Relaxed structures from a DFT study of a free-standing (001) film of 6 cation layers cut from monoclinic (P21/c) Hf0.5Zr0.5O2; Hf and Zr in alternate planes, with 1 HF taken up on each face per 27 Å² cell

They can include metastable forms, forms that only their symmetry keeps from distorting, and reference structures, such as a clean host or a free molecule. Many lattices were held, and may come from another functional. Learned potentials proposed many of the starting structures, and made any amorphous part.

A film (2 F, 2 H, 6 Hf, 24 O and 6 Zr atoms), relaxed in r2SCAN+rVV10:
40
Lattice="5.1087 0 0 0 5.2076 0 0 0 29.6" pbc="T T F"
F 3.934 3.889 6.996
O 4.466 1.285 7.218
H 0.659 5.064 7.175
O 1.282 4.438 7.601
Hf 3.097 0.221 8.149
Zr 0.077 2.753 8.364
O 1.842 1.756 8.675
O 3.648 3.947 9.481
O 4.114 1.276 9.751
O 0.864 3.475 10.329
Hf 2.554 2.399 10.664
Zr 4.804 4.966 11.104
O 1.406 0.874 11.373
O 3.201 3.851 12.076
O 3.694 1.329 12.322
O 0.435 4.322 13.001
Hf 2.155 0.211 13.286
Zr 4.358 2.802 13.712
O 0.97 1.707 14.007
O 2.777 3.931 14.685
O 3.268 1.246 14.924
O 5.104 3.455 15.632
Hf 1.721 2.377 15.904
Zr 3.926 4.974 16.33
O 0.533 0.88 16.637
O 2.352 3.86 17.288
O 2.844 1.337 17.532
O 4.671 4.33 18.264
Hf 1.284 0.212 18.513
Zr 3.531 2.783 18.953
O 0.105 1.69 19.301
O 1.933 3.893 19.861
O 2.399 1.217 20.126
O 4.242 3.417 20.958
Hf 0.898 2.422 21.225
Zr 2.979 4.953 21.495
O 4.826 0.792 22.014
H 0.33 0.162 22.448
O 1.596 3.914 22.396
F 2.142 1.359 22.604

A film (2 F, 2 H, 6 Hf, 24 O and 6 Zr atoms), relaxed in r2SCAN+rVV10:
40
Lattice="5.1087 0 0 0 5.2076 0 0 0 29.6" pbc="T T F"
F 3.923 3.939 6.99
O 4.458 1.336 7.21
H 0.648 5.117 7.173
O 1.27 4.49 7.599
Hf 3.088 0.273 8.141
Zr 0.067 2.803 8.358
O 1.834 1.81 8.666
O 3.637 3.999 9.475
O 4.105 1.326 9.742
O 0.85 3.52 10.328
Hf 2.545 2.45 10.657
Zr 4.794 5.018 11.097
O 1.401 0.918 11.358
O 3.19 3.903 12.069
O 3.685 1.383 12.31
O 0.418 4.384 13.002
Hf 2.146 0.262 13.276
Zr 4.348 2.853 13.704
O 0.968 1.77 13.986
O 2.766 3.984 14.677
O 3.261 1.296 14.908
O 5.084 3.488 15.635
Hf 1.711 2.424 15.89
Zr 3.92 5.029 16.316
O 0.54 0.905 16.602
O 2.339 3.909 17.279
O 2.837 1.392 17.512
O 4.648 4.407 18.265
Hf 1.284 0.248 18.497
Zr 3.5 2.854 18.935
O 0.119 1.773 19.245
O 1.945 3.971 19.866
O 2.405 1.277 20.096
O 4.229 3.458 20.944
Hf 0.819 2.344 21.19
Zr 3.1 5.08 21.451
O 4.8 0.829 21.852
O 1.548 3.95 22.464
F 2.137 1.394 22.588
H 0.871 4.642 22.61

A film (2 F, 2 H, 6 Hf, 24 O and 6 Zr atoms), relaxed in r2SCAN+rVV10:
40
Lattice="5.1087 0 0 0 5.2076 0 0 0 29.7" pbc="T T F"
H 0.008 0.627 6.997
F 3.89 3.909 7.099
O 4.444 1.295 7.226
O 1.261 4.431 7.849
Hf 2.977 0.168 8.279
Zr 0.153 2.92 8.492
O 1.825 1.771 8.78
O 3.629 3.951 9.602
O 4.08 1.26 9.836
O 0.84 3.466 10.466
Hf 2.563 2.392 10.77
Zr 4.781 4.997 11.209
O 1.404 0.867 11.468
O 3.188 3.859 12.184
O 3.686 1.341 12.421
O 0.41 4.352 13.121
Hf 2.141 0.217 13.39
Zr 4.348 2.817 13.817
O 0.966 1.73 14.099
O 2.763 3.942 14.791
O 3.257 1.255 15.023
O 5.087 3.456 15.742
Hf 1.71 2.386 16.005
Zr 3.913 4.983 16.432
O 0.526 0.881 16.731
O 2.339 3.867 17.391
O 2.832 1.346 17.631
O 4.654 4.343 18.369
Hf 1.271 0.219 18.612
Zr 3.517 2.791 19.053
O 0.095 1.702 19.396
O 1.919 3.9 19.962
O 2.386 1.223 20.225
O 4.226 3.421 21.059
Hf 0.884 2.429 21.323
Zr 2.963 4.958 21.595
O 4.813 0.795 22.108
H 0.317 0.164 22.54
O 1.58 3.919 22.496
F 2.128 1.365 22.703
